Relaxed structures: In0.9375Al0.0625As0.875Sb0.125/In0.6875Al0.0625Ga0.25As0.75Sb0.25 on GaSb(001)

Each layer is strained to the substrate's lattice, and an alloy is one quasirandom cell.

Bulk In0.6875Al0.0625Ga0.25As0.75Sb0.25, strained in its (001) plane (1 Al, 12 As, 4 Ga, 11 In and 4 Sb atoms), relaxed in r2SCAN+rVV10:
32
Lattice="8.6394 0 0 0 8.6394 0 0 0 12.0188" pbc="T T T"
In 0.13 4.237 0.745
Al 4.212 4.324 0.689
Ga 4.291 0.007 0.772
In 0.023 0.076 0.813
As 6.359 0.068 2.155
Sb 6.384 4.271 2.166
As 2.298 4.371 2.256
As 2.28 8.588 2.252
Ga 2.257 6.484 3.61
In 6.421 6.582 3.665
In 2.242 2.155 3.781
In 6.404 2.079 3.864
Sb 0.116 6.497 5.14
As 0.017 2.139 5.237
As 4.301 2.143 5.442
Sb 4.237 6.487 5.365
In 0.022 0.063 6.837
Ga 4.29 0.094 6.815
Ga 4.305 4.215 6.803
In 0.007 4.252 6.805
As 2.285 0.047 8.227
As 6.347 0.038 8.211
As 2.281 4.269 8.225
As 6.35 4.277 8.21
In 2.324 6.491 9.665
In 6.292 6.478 9.688
In 2.231 2.143 9.795
In 6.384 2.158 9.823
As 0.017 2.139 11.208
Sb 0.002 6.494 11.166
As 4.291 6.496 11.422
As 4.274 2.15 11.45

A superlattice of the two layers (3 Al, 39 As, 6 Ga, 39 In and 9 Sb atoms), relaxed in r2SCAN:
96
Lattice="8.6394 0 0 0 8.6394 0 0 0 36.3863" pbc="T T T"
In 0.064 0.059 0.807
In 0.025 4.257 0.837
In 4.262 0.048 0.878
In 4.306 4.262 0.876
As 6.5 0.001 2.266
As 2.142 0.023 2.418
As 2.164 4.297 2.417
As 6.485 4.311 2.365
In 6.478 2.108 3.843
In 6.467 6.525 3.838
In 2.176 6.488 3.909
In 2.167 2.153 3.95
As 4.357 2.035 5.42
As 8.607 2.14 5.39
As 8.614 6.499 5.365
As 4.348 6.598 5.438
In 4.403 4.3 6.795
In 8.537 4.327 6.843
Al 4.335 0.017 6.875
In 8.635 8.632 6.923
As 2.287 0.03 8.311
As 6.361 0.018 8.317
Sb 2.169 4.308 8.424
As 6.451 4.298 8.419
In 6.379 6.505 9.848
In 6.458 2.129 9.935
In 2.279 6.613 9.949
In 2.178 2.045 10.03
As 4.348 2.138 11.519
As 8.61 2.115 11.5
As 4.361 6.497 11.525
Sb 8.616 6.514 11.498
In 4.325 4.313 13.02
In 4.369 0.002 13.052
In 8.634 4.227 13.092
In 8.589 0.084 13.165
As 2.197 0.011 14.54
As 2.189 4.306 14.569
As 6.45 4.297 14.603
As 6.437 0.025 14.68
In 2.22 2.135 16.072
In 2.192 6.502 16.06
In 6.437 6.46 16.135
In 6.409 2.182 16.194
As 0.045 2.147 17.546
As 0.026 6.492 17.547
As 4.253 2.157 17.747
As 4.282 6.488 17.704
In 0.137 4.319 19.019
Al 4.196 4.33 19.001
In 0.032 0.001 19.076
Ga 4.285 8.636 19.071
As 6.37 0.052 20.43
Sb 6.39 4.286 20.443
As 2.273 8.573 20.544
As 2.286 4.386 20.557
Ga 2.261 6.487 21.914
In 6.415 6.584 21.962
In 6.423 2.078 22.125
In 2.225 2.151 22.06
Sb 0.113 6.496 23.434
As 0.016 2.137 23.533
As 4.307 2.143 23.701
Sb 4.237 6.489 23.663
In 0.02 0.059 25.132
Ga 4.293 0.104 25.096
Ga 4.307 4.208 25.082
In 0.007 4.252 25.097
As 2.292 0.05 26.514
As 6.343 0.04 26.5
As 2.288 4.268 26.512
As 6.345 4.275 26.497
In 2.334 6.492 27.954
In 6.285 6.478 27.975
In 2.238 2.144 28.084
In 6.379 2.158 28.109
Sb 0.002 6.493 29.442
As 0.014 2.137 29.477
As 4.277 2.15 29.75
As 4.294 6.496 29.725
In 0.121 4.231 31.03
Al 4.215 4.322 31.011
Ga 4.295 0.009 31.103
In 0.016 0.079 31.102
As 6.377 0.076 32.482
Sb 6.397 4.27 32.484
As 2.277 4.362 32.547
As 2.257 8.594 32.558
Ga 2.211 6.475 33.887
In 6.467 6.584 33.983
In 2.217 2.161 34.096
In 6.435 2.087 34.2
Sb 0.135 6.479 35.508
As 0.033 2.157 35.619
Sb 4.215 6.483 35.578
As 4.294 2.148 35.717
